Relaxed surfaces of NbZr4Ge3 (I4/mcm)

Miller indices refer to the conventional cell with roughly a = 10.6 Å, c = 5.4 Å. A slab's termination, or an adsorbate's site, needn't be the most stable one. Unless it was free, the lattice is the bulk crystal's, which may come from another functional.

A (101) slab (18 Ge, 6 Nb and 24 Zr atoms), relaxed in r2SCAN:
48
Lattice="7.9907 0 0 0.8951 7.9404 0 0 0 28.5724" pbc="T T F"
Zr 1.542 4.779 7.75
Ge 6.152 0.792 8.102
Ge 2.205 2.172 8.082
Zr 4.742 3.253 8.193
Nb 6.81 6.104 8.403
Zr 1.641 7.706 8.439
Ge 3.891 5.863 8.797
Zr 7.623 2.903 9.194
Zr 3.837 0.465 9.651
Ge 8.474 5.36 10.34
Zr 2.75 3.621 10.555
Ge 1.316 1.239 10.683
Nb 5.798 5.199 10.65
Zr 6.71 0.074 10.89
Ge 5.3 2.534 11.133
Zr 2.793 6.541 11.479
Zr 7.875 3.047 12.312
Ge 5.333 7.038 12.653
Zr 3.025 1.57 12.915
Ge 0.45 0.418 13.081
Nb 4.891 4.389 13.091
Zr 7.901 5.941 13.235
Ge 2.211 4.223 13.528
Zr 5.868 1.222 13.948
Zr 3.017 6.718 14.624
Ge 6.675 3.717 15.045
Zr 0.985 2 15.337
Nb 3.994 3.552 15.482
Ge 8.436 7.522 15.491
Zr 5.861 6.37 15.657
Ge 3.552 0.903 15.919
Zr 1.011 4.893 16.26
Zr 6.093 1.399 17.093
Ge 3.586 5.406 17.439
Zr 2.176 7.866 17.683
Nb 3.088 2.742 17.922
Ge 7.569 6.702 17.889
Zr 6.136 4.319 18.017
Ge 0.412 2.58 18.232
Zr 5.048 7.476 18.922
Zr 1.263 5.037 19.378
Ge 4.995 2.077 19.776
Zr 7.244 0.234 20.134
Nb 2.076 1.836 20.169
Zr 4.144 4.687 20.379
Ge 6.681 5.768 20.49
Ge 2.734 7.148 20.471
Zr 7.344 3.161 20.823

A (211) slab (18 Ge, 6 Nb and 24 Zr atoms), relaxed in r2SCAN:
48
Lattice="7.9907 0 0 -2.6853 10.6705 0 0 0 25.259" pbc="T T F"
Zr 5.56 4.032 7.835
Zr -0.013 9.04 7.838
Ge -0.54 6.106 7.929
Zr 4.817 7.321 8.04
Nb 4.832 0.862 8.441
Ge 2.194 1.149 8.492
Zr 0.989 3.888 9.002
Ge 2.655 9.03 8.964
Zr 5.221 10.332 9.068
Ge 3.469 5.285 9.247
Ge 6.722 2.393 9.726
Ge -1.36 7.975 9.944
Nb 4.003 2.619 9.998
Zr 1.217 6.845 10.188
Zr 6.089 5.292 10.421
Zr 0.324 10.105 10.625
Zr 4.052 7.636 11.089
Zr 1.008 1.854 11.284
Zr 5.885 0.233 11.37
Ge -2.232 9.762 11.733
Nb 3.113 4.41 11.766
Ge 0.441 4.779 12.027
Ge 3.556 1.888 12.606
Zr 6.103 3.169 12.614
Zr -0.797 7.502 12.645
Ge 1.749 8.783 12.653
Ge 4.865 5.891 13.233
Ge 7.537 0.908 13.526
Nb 2.192 6.261 13.494
Zr -0.579 10.437 13.889
Zr 4.298 8.816 13.975
Zr 1.254 3.034 14.17
Zr 4.981 0.566 14.634
Zr -0.783 5.379 14.838
Zr 4.088 3.825 15.071
Ge 6.666 2.695 15.315
Nb 1.303 8.052 15.261
Ge -1.417 8.278 15.533
Ge 1.836 5.386 16.012
Zr 0.084 0.339 16.191
Ge 2.651 1.64 16.295
Zr 4.317 6.782 16.257
Ge 3.111 9.521 16.767
Nb 0.473 9.809 16.818
Zr 0.489 3.349 17.219
Ge 5.845 4.564 17.33
Zr 5.319 1.631 17.421
Zr -0.254 6.638 17.424

A (001) slab (24 Ge, 8 Nb and 32 Zr atoms), relaxed in r2SCAN with the first 32 atoms held:
64
Lattice="10.6489 0 0 0 10.6489 0 0 0 24.3604" pbc="T T F"
Zr 2.324 0.854 10.174
Ge 7 1.676 10.174
Zr 9.795 2.324 10.174
Zr 4.47 3 10.174
Ge 1.676 3.649 10.174
Zr 7.649 4.47 10.174
Zr 3 6.179 10.174
Ge 8.973 7 10.174
Zr 6.179 7.649 10.174
Zr 0.854 8.325 10.174
Ge 3.649 8.973 10.174
Zr 8.325 9.795 10.174
Ge 0 0 11.512
Nb 5.324 0 11.512
Nb 0 5.324 11.512
Ge 5.324 5.324 11.512
Zr 8.325 0.854 12.849
Ge 3.649 1.676 12.849
Zr 0.854 2.324 12.849
Zr 6.179 3 12.849
Ge 8.973 3.649 12.849
Zr 3 4.47 12.849
Zr 7.649 6.179 12.849
Ge 1.676 7 12.849
Zr 4.47 7.649 12.849
Zr 9.795 8.325 12.849
Ge 7 8.973 12.849
Zr 2.324 9.795 12.849
Ge 0 0 14.186
Nb 5.324 0 14.186
Nb 0 5.324 14.186
Ge 5.324 5.324 14.186
Ge 3.591 1.734 7.545
Ge 8.915 3.591 7.545
Ge 1.734 7.058 7.545
Ge 7.058 8.915 7.545
Zr 8.259 0.805 7.656
Zr 0.805 2.389 7.656
Zr 6.129 2.935 7.656
Zr 2.935 4.52 7.656
Zr 7.714 6.129 7.656
Zr 4.52 7.714 7.656
Zr 9.844 8.259 7.656
Zr 2.389 9.844 7.656
Ge 0 0 8.686
Nb 5.324 0 8.688
Nb 0 5.324 8.688
Ge 5.324 5.324 8.686
Ge 7.083 1.759 15.416
Ge 1.759 3.566 15.416
Ge 8.89 7.083 15.416
Ge 3.566 8.89 15.416
Zr 2.345 0.759 15.56
Zr 9.89 2.345 15.56
Zr 4.565 2.979 15.56
Zr 7.67 4.565 15.56
Zr 2.979 6.084 15.56
Zr 6.084 7.67 15.56
Zr 0.759 8.303 15.56
Zr 8.303 9.89 15.56
Nb 5.324 0 16.649
Nb 0 5.324 16.649
Ge 0 0 16.826
Ge 5.324 5.324 16.826

A (100) slab (12 Ge, 4 Nb and 16 Zr atoms), relaxed in r2SCAN:
32
Lattice="5.3488 0 0 0 10.6489 0 0 0 24.9731" pbc="T T F"
Zr 0 0.873 7.592
Zr 2.674 9.776 7.592
Ge 0 3.497 8.236
Ge 2.674 7.152 8.236
Zr 2.674 2.366 8.863
Zr 0 8.283 8.863
Ge 1.337 0 9.844
Ge 4.012 0 9.844
Nb 1.337 5.324 9.755
Nb 4.012 5.324 9.755
Zr 0 2.281 10.767
Zr 2.674 8.367 10.767
Ge 2.674 3.637 11.431
Ge 0 7.011 11.431
Zr 2.674 0.827 12.18
Zr 0 9.822 12.18
Zr 0 4.498 12.793
Zr 2.674 6.151 12.793
Ge 0 1.687 13.542
Ge 2.674 8.962 13.542
Zr 2.674 3.043 14.206
Zr 0 7.606 14.206
Ge 1.337 5.324 15.129
Ge 4.012 5.324 15.129
Nb 1.337 0 15.218
Nb 4.012 0 15.218
Zr 0 2.959 16.11
Zr 2.674 7.69 16.11
Ge 2.674 1.828 16.738
Ge 0 8.821 16.738
Zr 2.674 4.452 17.381
Zr 0 6.197 17.381

A (411) slab (30 Ge, 10 Nb and 40 Zr atoms), relaxed in r2SCAN:
80
Lattice="11.0032 0 0 1.2528 11.8507 0 0 0 25.6654" pbc="T T F"
Ge 8.139 6.739 7.506
Zr 3.245 8.448 7.663
Ge 11.612 9.369 7.793
Nb 7.536 0.825 7.891
Zr 5.455 5.538 8.044
Zr 5.888 11.198 8.129
Ge 10.009 1.744 8.236
Zr 0.937 3.858 8.17
Zr 8.424 4.171 8.223
Ge 2.98 1.73 8.287
Zr 2.436 11.449 8.324
Ge 6.093 8.293 8.437
Zr 8.702 9.39 8.355
Ge 2.565 6.038 8.66
Zr 10.669 6.747 8.704
Nb 5.659 2.266 8.866
Zr 10.66 11.258 9.816
Nb 3.639 3.786 9.89
Ge 4.167 9.747 9.857
Ge 6.469 0.093 10.153
Zr 7.828 6.756 10.335
Zr 1.624 8.466 10.319
Zr 0.733 2.015 10.437
Ge 6.192 4.445 10.469
Ge 10.014 4.616 10.504
Zr 4.47 7.023 10.53
Zr 8.298 2.281 10.628
Zr 3.526 0.462 10.778
Ge 9.648 8.833 10.969
Nb 1.612 5.211 11.062
Zr 6.667 9.551 11.126
Ge 2.226 11.12 11.082
Ge 10.011 0.697 12.234
Zr 5.545 2.24 12.184
Nb 10.648 6.621 12.232
Ge 2.612 3.03 12.309
Zr 7.845 4.857 12.748
Zr 3.922 9.551 12.711
Zr 8.73 11.323 12.669
Ge 2.25 7.236 12.784
Ge 6.106 7.441 12.881
Zr 11.514 9.82 12.917
Zr 10.629 3.354 12.996
Zr 4.434 5.126 12.955
Ge 8.095 2.129 13.431
Nb 8.711 8.056 13.433
Ge 5.744 11.648 13.356
Zr 1.558 0.586 13.481
Zr 1.689 5.126 14.539
Ge 6.13 3.557 14.583
Nb 6.744 9.466 14.604
Ge 9.711 5.844 14.696
Zr 3.577 2.364 14.887
Zr 9.809 0.546 15.037
Zr 3.885 7.654 15.135
Zr 6.37 0.812 15.228
Ge 9.345 10.061 15.161
Ge 2.164 10.232 15.197
Zr 6.732 6.211 15.347
Zr 11.531 7.921 15.331
Ge 0.634 2.733 15.512
Zr 8.699 3.419 15.849
Ge 4.189 4.931 15.808
Nb 4.717 10.891 15.775
Nb 1.445 0.561 16.8
Zr 8.69 7.93 16.961
Ge 5.791 8.639 17.005
Ge 2.263 6.384 17.228
Zr 5.92 3.229 17.342
Zr 10.657 5.288 17.311
Ge 4.123 1.097 17.378
Ge 8.097 1.083 17.43
Zr 10.935 10.507 17.442
Zr 2.468 3.479 17.536
Zr 7.419 10.819 17.496
Zr 2.901 9.139 17.621
Nb 10.57 2.002 17.774
Ge 7.747 5.308 17.872
Zr 5.111 6.229 18.002
Ge 11.22 7.938 18.16

A (111) slab (30 Ge, 10 Nb and 40 Zr atoms), relaxed in r2SCAN:
80
Lattice="11.9167 0 0 -2.4008 11.6724 0 0 0 25.9015" pbc="T T F"
Ge 8.536 0.896 7.765
Ge 5.345 5.334 8.332
Zr 8.101 6.08 8.325
Zr 10.912 2.042 8.437
Zr 9.938 8.345 8.351
Ge -1.777 11.187 8.378
Ge 4.455 1.206 8.473
Zr 2.54 6.309 8.479
Zr 6.746 2.82 8.688
Nb 4.202 11.074 8.662
Nb -0.66 5.376 8.763
Zr 0.858 10.367 8.837
Ge 1.371 3.727 8.981
Zr 5.53 8.082 9.048
Zr 7.473 10.509 9.049
Ge 0.353 7.725 9.74
Ge 9.161 3.963 9.797
Zr 4.006 3.538 10.113
Zr 2.056 1.21 10.181
Ge 7.979 8.068 10.498
Zr 8.575 1.313 10.634
Zr 2.833 8.799 10.576
Ge 11.31 0.508 10.727
Ge 4.165 6.291 10.686
Nb 5.46 0.403 10.783
Nb 10.114 6.333 10.807
Zr 6.816 5.49 10.927
Zr -1.664 9.743 10.961
Ge 5.146 10.374 11.047
Zr -0.487 3.271 11.288
Zr 1.481 5.644 11.253
Ge 6.243 2.815 11.798
Ge 0.855 10.83 11.812
Zr 5.65 7.974 12.437
Zr 7.566 10.378 12.477
Ge 2.072 3.165 12.584
Zr 8.714 3.959 12.827
Zr 0.273 8.161 12.783
Nb 4.163 1.468 12.925
Ge 2.967 7.292 12.934
Ge 10.106 1.48 12.967
Nb 8.91 7.304 12.977
Zr 0.883 0.611 13.119
Zr 4.359 4.814 13.074
Ge -0.915 5.607 13.317
Zr 3.107 10.067 13.424
Zr 7.424 0.798 13.464
Ge 6.83 5.957 14.103
Ge 9.818 9.614 14.089
Zr -0.324 3.128 14.648
Zr 1.644 5.501 14.614
Ge 5.526 10.071 14.854
Zr 0.42 10.702 14.941
Zr 6.258 3.282 14.974
Nb 2.959 2.439 15.095
Nb 7.613 8.369 15.119
Ge 8.908 2.481 15.216
Ge 1.763 8.264 15.175
Zr 4.498 7.459 15.267
Zr 7.84 11.645 15.326
Ge 5.094 0.705 15.404
Zr -0.899 7.563 15.72
Zr 9.067 5.234 15.789
Ge 3.913 4.809 16.105
Ge 0.803 1.047 16.161
Zr 7.544 0.69 16.854
Ge -0.215 5.045 16.92
Zr 3.2 9.935 16.853
Nb 1.817 3.396 17.138
Zr 9.815 10.077 17.065
Zr 6.327 5.952 17.214
Nb 6.471 9.371 17.24
Zr 10.534 2.464 17.423
Ge 8.618 7.567 17.429
Zr 2.161 6.73 17.464
Ge 0.533 9.258 17.524
Zr 3.135 0.427 17.55
Zr 4.972 2.692 17.576
Ge 7.728 3.438 17.57
Ge 4.537 7.876 18.136

A (110) slab (12 Ge, 4 Nb and 16 Zr atoms), relaxed in r2SCAN with the first 11 atoms held:
32
Lattice="5.3488 0 0 2.6744 7.5299 0 0 0 28.5424" pbc="T T F"
Zr 2.674 2.248 12.304
Zr 2.674 5.282 12.304
Ge 5.349 3.765 12.66
Zr 5.349 1.04 13.513
Zr 5.349 6.49 13.513
Ge 2.674 1.395 15.03
Nb 1.337 3.765 15.03
Nb 4.012 3.765 15.03
Ge 2.674 6.134 15.03
Zr 5.349 1.04 16.547
Zr 5.349 6.49 16.547
Ge 5.349 1.449 7.599
Ge 5.349 6.081 7.599
Nb 1.344 3.765 7.724
Nb 4.005 3.765 7.724
Zr 2.674 1.081 8.806
Zr 2.674 6.449 8.806
Ge 2.674 3.765 9.972
Zr 5.349 2.271 10.27
Zr 5.349 5.259 10.27
Ge 1.337 0 11.192
Ge 4.012 0 11.192
Ge 5.349 3.765 17.398
Zr 2.674 2.256 17.781
Zr 2.674 5.274 17.781
Ge 1.337 0 18.769
Ge 4.012 0 18.769
Zr 5.349 2.195 19.795
Zr 5.349 5.335 19.795
Ge 2.674 3.765 20.339
Zr 2.674 0.975 20.984
Zr 2.674 6.555 20.984

A (321) slab (24 Ge, 8 Nb and 32 Zr atoms), relaxed in r2SCAN:
64
Lattice="7.9907 0 0 3.5153 14.6792 0 0 0 24.239" pbc="T T F"
Ge 3.418 4.45 7.624
Ge 6.728 6.946 7.558
Zr 1.172 2.889 7.823
Zr 6.22 11.998 7.849
Ge 2.227 0.176 7.867
Zr 8.257 9.254 7.866
Nb 8.357 14.442 7.899
Zr 9.196 6.061 8.253
Zr 3.178 10.257 8.427
Zr 6.136 4.483 8.531
Ge 6.707 1.628 8.648
Ge 5.72 9.233 8.675
Zr 4.063 6.947 8.805
Ge 8.917 12.061 8.795
Zr 3.469 13.509 8.752
Nb 3.999 1.945 8.974
Ge 9.757 8.484 10.044
Nb 3.081 4.05 10.246
Ge 4.879 11.443 10.185
Zr 6.536 13.683 10.337
Zr 1.006 1.454 10.393
Ge 8.376 4.482 10.394
Zr 7.171 7.318 10.352
Zr 7.43 10.434 10.751
Zr 9.43 14.554 10.793
Zr 4.337 8.886 11.219
Zr 6.069 3.053 11.271
Ge 4.875 5.85 11.257
Zr 10.294 11.319 11.329
Nb 2.189 6.248 11.49
Ge 3.983 13.572 11.491
Ge 3.524 1.796 11.653
Ge 7.982 12.884 12.586
Ge 7.523 1.107 12.748
Nb 9.317 8.431 12.749
Zr 1.212 3.36 12.91
Zr 7.169 5.794 13.02
Ge 6.631 8.829 12.982
Zr 5.437 11.627 12.968
Zr 2.076 0.125 13.446
Zr 4.076 4.245 13.488
Ge 3.13 10.197 13.845
Zr 10.5 13.225 13.846
Zr 4.97 0.996 13.902
Zr 4.335 7.361 13.888
Nb 8.425 10.629 13.993
Ge 6.626 3.237 14.054
Ge 1.749 6.195 14.195
Nb 7.507 12.734 15.265
Ge 2.589 2.618 15.444
Zr 7.443 7.733 15.434
Zr 8.037 1.17 15.488
Ge 5.786 5.446 15.564
Ge 4.799 13.051 15.591
Zr 5.37 10.197 15.708
Zr 8.328 4.423 15.812
Zr 2.31 8.618 15.986
Nb 3.149 0.237 16.341
Zr 5.286 2.681 16.39
Zr 3.249 5.426 16.373
Zr 10.334 11.79 16.416
Ge 9.279 14.503 16.372
Ge 8.088 10.23 16.615
Ge 4.777 7.733 16.681

A (301) slab (24 Ge, 8 Nb and 32 Zr atoms), relaxed in r2SCAN with the first 24 atoms held:
64
Lattice="10.6489 0 0 5.3244 9.6292 0 0 0 26.5765" pbc="T T F"
Ge 14.298 9.419 11.142
Ge 12.324 6.099 11.307
Zr 11.503 9.06 11.683
Zr 7.649 2.472 11.936
Ge 5.324 4.058 11.964
Nb 10.649 4.058 11.964
Zr 7.649 5.645 11.992
Zr 6.179 8.686 12.246
Ge 1.676 2.018 12.621
Ge 8.973 8.327 12.786
Zr 4.47 1.659 13.161
Zr 3 4.7 13.415
Ge 5.324 6.287 13.443
Nb 10.649 6.287 13.443
Zr 13.649 7.873 13.47
Zr 9.795 1.285 13.724
Ge 8.973 4.246 14.099
Ge 7 0.926 14.265
Zr 6.179 3.887 14.64
Zr 2.324 0.472 14.949
Zr 7.649 6.928 14.894
Ge 5.324 8.515 14.922
Nb 10.649 8.515 14.922
Zr 11.503 3.514 15.203
Ge 10.563 6.833 7.462
Zr 8.234 5.55 7.647
Zr 8.114 8.586 7.651
Nb 5.564 6.81 7.759
Zr 4.256 2.221 7.987
Ge 3.604 5.049 8.282
Ge 1.656 1.601 8.39
Zr 11.462 4.451 8.676
Ge 10.699 9.289 8.748
Zr 12.878 7.514 8.852
Zr 7.778 1.308 9.06
Nb 5.384 9.081 9.069
Zr 6.136 4.283 9.367
Ge 7.1 7.207 9.811
Ge 8.93 3.933 9.87
Zr 9.855 6.855 10.211
Zr 3.05 0.219 10.451
Ge 5.354 1.803 10.462
Nb 10.62 1.809 10.469
Zr 2.966 3.434 10.528
Zr 4.476 6.525 10.742
Ge 12.316 6.481 15.585
Ge 3.611 3.21 15.742
Zr 4.463 6.097 16.094
Zr 13.646 9.21 16.29
Nb 5.28 1.19 16.363
Ge 10.698 1.146 16.459
Zr 8.375 2.841 16.609
Zr 9.869 5.783 16.793
Ge 8.958 8.656 17.038
Ge 6.998 5.322 17.073
Zr 6.234 8.251 17.535
Zr 2.501 1.662 17.782
Nb 5.344 3.421 17.76
Zr 12.898 4.997 17.873
Zr 11.552 8.161 18.048
Ge 10.75 3.291 18.101
Ge 6.936 1.261 18.426
Ge 14.32 7.532 18.53
Zr 9.496 0.668 18.875

A (112) slab (30 Ge, 10 Nb and 40 Zr atoms), relaxed in r2SCAN:
80
Lattice="7.9907 0 0 0 15.0598 0 0 0 27.6008" pbc="T T F"
Nb 4.761 3.765 7.701
Zr 1.951 9.827 8.09
Zr 1.951 12.762 8.09
Ge 2.147 3.765 8.185
Zr 3.024 1.156 8.383
Zr 3.024 6.373 8.383
Ge 0.482 7.548 8.551
Ge 0.482 15.041 8.551
Ge 4.419 8.808 8.875
Ge 4.419 13.781 8.875
Zr 5.945 1.108 9.239
Zr 5.945 6.422 9.239
Zr 6.999 9.739 9.629
Zr 6.999 12.85 9.629
Ge 6.682 3.765 9.717
Nb 4.037 11.295 9.884
Nb 4.047 3.765 10.078
Zr 0.985 2.229 10.351
Zr 0.985 5.301 10.351
Ge 1.309 11.295 10.498
Zr 2.092 8.586 10.786
Zr 2.092 14.004 10.786
Ge 3.546 1.376 11.299
Ge 3.546 6.154 11.299
Ge 7.552 7.542 11.251
Ge 7.552 15.048 11.251
Zr 5.003 8.575 11.779
Zr 5.003 14.015 11.779
Ge 5.798 11.295 12.01
Zr 6.124 2.223 12.207
Zr 6.124 5.307 12.207
Nb 3.126 11.295 12.508
Nb 3.073 3.765 12.562
Zr 0.09 9.787 12.909
Zr 0.09 12.802 12.909
Ge 0.414 3.765 13.019
Zr 1.211 1.024 13.289
Zr 1.211 6.506 13.289
Ge 6.648 7.548 13.8
Ge 2.653 8.943 13.8
Ge 2.653 13.647 13.8
Ge 6.648 15.042 13.8
Zr 4.094 1.024 14.312
Zr 4.094 6.506 14.312
Ge 4.891 3.765 14.582
Zr 5.215 9.787 14.692
Zr 5.215 12.802 14.692
Nb 2.233 3.765 15.039
Nb 2.179 11.295 15.093
Zr 7.172 2.223 15.393
Zr 7.172 5.307 15.393
Ge 7.498 11.295 15.591
Zr 0.303 8.575 15.822
Zr 0.303 14.015 15.822
Ge 1.759 1.376 16.302
Ge 1.759 6.154 16.302
Ge 5.744 7.542 16.35
Ge 5.744 15.048 16.35
Zr 3.213 8.586 16.815
Zr 3.213 14.004 16.815
Ge 3.997 11.295 17.102
Zr 4.32 2.229 17.25
Zr 4.32 5.301 17.25
Nb 1.259 3.765 17.523
Nb 1.268 11.295 17.717
Ge 6.614 3.765 17.884
Zr 6.297 9.739 17.972
Zr 6.297 12.85 17.972
Zr 7.351 1.108 18.362
Zr 7.351 6.422 18.362
Ge 0.887 8.808 18.726
Ge 0.887 13.781 18.726
Ge 4.823 7.548 19.05
Ge 4.823 15.041 19.05
Zr 2.282 1.156 19.218
Zr 2.282 6.373 19.218
Ge 3.159 3.765 19.416
Zr 3.354 9.827 19.511
Zr 3.354 12.762 19.511
Nb 0.545 3.765 19.899

A (210) slab (30 Ge, 10 Nb and 40 Zr atoms), relaxed in r2SCAN:
80
Lattice="5.3488 0 0 0 23.8116 0 0 0 26.0232" pbc="T T F"
Zr 2.674 10.294 7.723
Ge 0 18.961 7.669
Zr 2.674 13.433 7.791
Ge 0 0.613 8.105
Zr 2.674 2.341 8.072
Ge 1.386 4.759 8.228
Ge 3.963 4.759 8.228
Ge 0 8.732 8.207
Zr 0 21.658 8.245
Zr 0 11.55 8.315
Zr 2.674 7.271 8.509
Nb 1.379 16.752 8.493
Nb 3.97 16.752 8.493
Zr 2.674 19.647 8.741
Ge 0 14.421 8.854
Zr 2.674 23.245 9.064
Zr 0 2.944 9.801
Zr 0 6.474 9.902
Ge 2.674 11.835 9.962
Nb 1.342 9.537 10.52
Nb 4.007 9.537 10.52
Zr 2.674 14.63 10.51
Zr 0 18.96 10.488
Zr 2.674 4.48 10.746
Ge 2.674 17.517 10.65
Ge 1.346 21.4 10.665
Ge 4.002 21.4 10.665
Ge 2.674 1.64 10.764
Zr 0 0.077 10.978
Zr 0 12.629 11.153
Ge 2.674 7.273 11.293
Zr 0 16.117 11.347
Ge 0 4.602 12.166
Zr 2.674 19.67 12.439
Zr 2.674 23.129 12.463
Zr 2.674 11.833 12.704
Ge 0 10.277 12.774
Zr 0 7.408 12.852
Nb 1.332 2.381 13.012
Nb 4.017 2.381 13.012
Ge 1.341 14.287 13.012
Ge 4.008 14.287 13.012
Ge 0 18.297 13.249
Zr 0 21.166 13.172
Zr 2.674 16.741 13.319
Zr 2.674 5.445 13.56
Zr 2.674 8.904 13.584
Ge 0 0.16 13.857
Zr 0 12.456 14.676
Ge 2.674 21.301 14.731
Zr 0 15.945 14.871
Zr 0 4.685 15.045
Zr 2.674 0.282 15.277
Ge 2.674 3.122 15.259
Ge 1.346 7.173 15.359
Ge 4.002 7.173 15.359
Ge 2.674 11.057 15.373
Zr 0 9.614 15.536
Zr 2.674 13.944 15.513
Nb 1.342 19.037 15.504
Nb 4.007 19.037 15.504
Ge 2.674 16.738 16.062
Zr 0 22.1 16.121
Zr 0 1.818 16.222
Zr 2.674 5.329 16.959
Ge 0 14.153 17.169
Zr 2.674 8.926 17.282
Nb 1.379 11.821 17.53
Nb 3.97 11.821 17.53
Zr 2.674 21.303 17.514
Zr 0 17.024 17.709
Ge 1.386 0.003 17.795
Ge 3.963 0.003 17.795
Zr 0 6.916 17.778
Ge 0 19.842 17.817
Ge 0 4.15 17.918
Zr 2.674 2.422 17.951
Zr 2.674 15.141 18.232
Zr 2.674 18.28 18.3
Ge 0 9.612 18.354

A (301) slab (48 Ge, 16 Nb and 64 Zr atoms), relaxed in r2SCAN:
128
Lattice="10.6489 0 0 0 19.2584 0 0 0 26.8857" pbc="T T F"
Ge 10.558 6.818 7.508
Zr 8.24 5.506 7.652
Zr 8.121 8.527 7.702
Nb 5.595 6.757 7.814
Zr 4.159 2.209 7.945
Zr 9.528 11.904 8.024
Ge 3.61 5.005 8.327
Ge 9.007 14.656 8.331
Ge 1.575 1.687 8.431
Ge 6.971 11.17 8.39
Zr 0.807 4.447 8.719
Ge 0.072 9.282 8.725
Ge 5.421 18.874 8.667
Zr 6.246 13.952 8.776
Zr 2.261 7.502 8.877
Zr 7.582 17.151 8.9
Zr 7.813 1.298 9.017
Nb 5.4 9.007 9.109
Zr 2.511 10.876 9.084
Nb 10.617 18.794 9.111
Zr 0.93 14.004 9.329
Zr 6.139 4.221 9.391
Ge 3.651 13.513 9.802
Ge 1.642 16.883 9.778
Ge 8.924 3.938 9.913
Ge 7.124 7.141 9.881
Zr 4.551 16.351 9.95
Zr 3.039 0.036 10.157
Zr 9.869 6.834 10.262
Ge 5.311 1.713 10.383
Ge 0.093 11.486 10.417
Nb 10.586 1.763 10.515
Zr 2.953 3.351 10.55
Zr 8.425 9.842 10.465
Nb 5.298 11.379 10.488
Zr 8.329 13.017 10.599
Zr 4.498 6.47 10.785
Zr 9.765 16.139 10.772
Ge 8.895 19.002 11.118
Ge 3.629 9.355 11.163
Ge 6.992 15.701 11.225
Ge 1.701 6.073 11.305
Zr 6.131 18.583 11.52
Zr 0.856 9.066 11.626
Zr 7.607 2.389 11.868
Zr 2.367 12.101 11.907
Nb 5.352 13.658 11.926
Ge 5.302 3.999 12
Nb 10.624 4.061 12.006
Ge 0.046 13.715 11.951
Zr 2.408 15.325 11.97
Zr 7.682 5.57 12.095
Zr 0.869 18.433 12.23
Zr 6.209 8.671 12.272
Ge 6.991 11.6 12.64
Ge 1.624 2.018 12.677
Ge 3.659 17.964 12.677
Ge 9.026 8.323 12.813
Zr 4.426 1.55 13.079
Zr 9.814 11.291 13.123
Zr 2.96 4.651 13.417
Zr 8.328 14.353 13.39
Nb 5.351 15.918 13.384
Ge 0.005 15.969 13.404
Ge 5.33 6.234 13.482
Nb 0.027 6.285 13.501
Zr 3.003 7.85 13.496
Zr 8.285 17.552 13.469
Zr 9.75 1.394 13.807
Zr 4.49 10.911 13.762
Ge 3.701 13.88 14.072
Ge 6.949 0.926 14.209
Ge 8.983 4.238 14.209
Ge 1.666 10.603 14.245
Zr 0.884 13.532 14.613
Zr 6.193 3.77 14.655
Zr 2.357 16.633 14.791
Zr 7.733 6.878 14.916
Ge 5.37 8.488 14.935
Nb 5.3 18.141 14.88
Ge 10.626 18.203 14.886
Zr 2.283 0.555 15.018
Nb 0.027 8.545 14.96
Zr 7.691 10.102 14.978
Zr 6.18 13.136 15.26
Zr 0.807 3.62 15.365
Ge 7.026 16.129 15.58
Ge 1.668 6.502 15.661
Ge 8.954 12.848 15.723
Ge 3.571 3.201 15.768
Zr 4.441 6.064 16.114
Zr 9.823 15.733 16.101
Zr 3.005 9.186 16.287
Zr 8.277 18.851 16.336
Nb 5.262 1.181 16.371
Nb 10.622 10.824 16.398
Zr 3.101 12.361 16.421
Ge 10.636 1.231 16.503
Ge 5.418 10.717 16.468
Zr 4.544 15.369 16.624
Zr 8.363 2.908 16.729
Zr 9.876 5.852 16.935
Ge 1.799 15.061 17.005
Ge 3.6 18.264 16.973
Ge 6.966 5.32 17.108
Ge 8.975 8.69 17.084
Zr 0.814 17.981 17.495
Zr 6.254 8.198 17.557
Nb 5.293 3.408 17.774
Zr 7.835 11.326 17.801
Nb 0.075 13.195 17.776
Zr 2.489 1.646 17.868
Zr 2.257 5.052 17.985
Zr 7.585 14.7 18.008
Zr 0.921 8.25 18.11
Ge 0.096 3.329 18.218
Ge 5.396 12.92 18.161
Zr 6.132 17.756 18.167
Ge 6.9 1.257 18.455
Ge 1.646 11.032 18.495
Ge 3.682 7.547 18.555
Ge 8.935 17.197 18.559
Zr 9.483 0.735 18.941
Zr 4.203 10.298 18.862
Nb 0.27 15.446 19.072
Zr 2.797 13.676 19.183
Zr 2.915 16.696 19.234
Ge 5.233 15.385 19.378

A (110) slab (24 Ge, 8 Nb and 32 Zr atoms), relaxed in r2SCAN:
64
Lattice="5.3488 0 0 0 15.0598 0 0 0 30.0598" pbc="T T F"
Ge 2.674 8.923 7.64
Ge 2.674 13.667 7.64
Nb 1.345 11.295 7.816
Nb 4.004 11.295 7.816
Zr 0 8.631 8.872
Zr 0 13.958 8.872
Zr 2.674 0.978 9.024
Zr 2.674 6.552 9.024
Ge 2.674 3.765 9.666
Ge 0 11.295 10.06
Zr 0 2.202 10.235
Zr 0 5.328 10.235
Zr 2.674 9.814 10.321
Zr 2.674 12.775 10.321
Ge 1.321 7.556 11.238
Ge 4.028 7.556 11.238
Ge 1.321 15.033 11.238
Ge 4.028 15.033 11.238
Zr 2.674 2.25 12.213
Zr 2.674 5.28 12.213
Zr 0 9.77 12.394
Zr 0 12.82 12.394
Ge 0 3.765 12.588
Ge 2.674 11.295 12.763
Zr 0 1.041 13.5
Zr 0 6.489 13.5
Zr 2.674 8.569 13.526
Zr 2.674 14.02 13.526
Nb 1.338 3.765 14.94
Nb 4.01 3.765 14.94
Ge 2.674 1.396 14.974
Ge 2.674 6.134 14.974
Ge 0 8.926 15.086
Nb 1.336 11.295 15.12
Nb 4.013 11.295 15.12
Ge 0 13.664 15.086
Zr 0 1.039 16.533
Zr 0 6.49 16.533
Zr 2.674 8.57 16.56
Zr 2.674 14.019 16.56
Ge 0 3.765 17.296
Ge 2.674 11.295 17.472
Zr 2.674 2.24 17.665
Zr 2.674 5.29 17.665
Zr 0 9.78 17.847
Zr 0 12.81 17.847
Ge 1.354 0.027 18.822
Ge 3.995 0.027 18.822
Ge 1.354 7.503 18.822
Ge 3.995 7.503 18.822
Zr 0 2.284 19.739
Zr 0 5.246 19.739
Zr 2.674 9.732 19.824
Zr 2.674 12.858 19.824
Ge 2.674 3.765 20
Ge 0 11.295 20.394
Zr 0 8.508 21.035
Zr 0 14.082 21.035
Zr 2.674 1.102 21.188
Zr 2.674 6.428 21.188
Nb 1.329 3.765 22.244
Nb 4.019 3.765 22.244
Ge 0 1.393 22.42
Ge 0 6.137 22.42
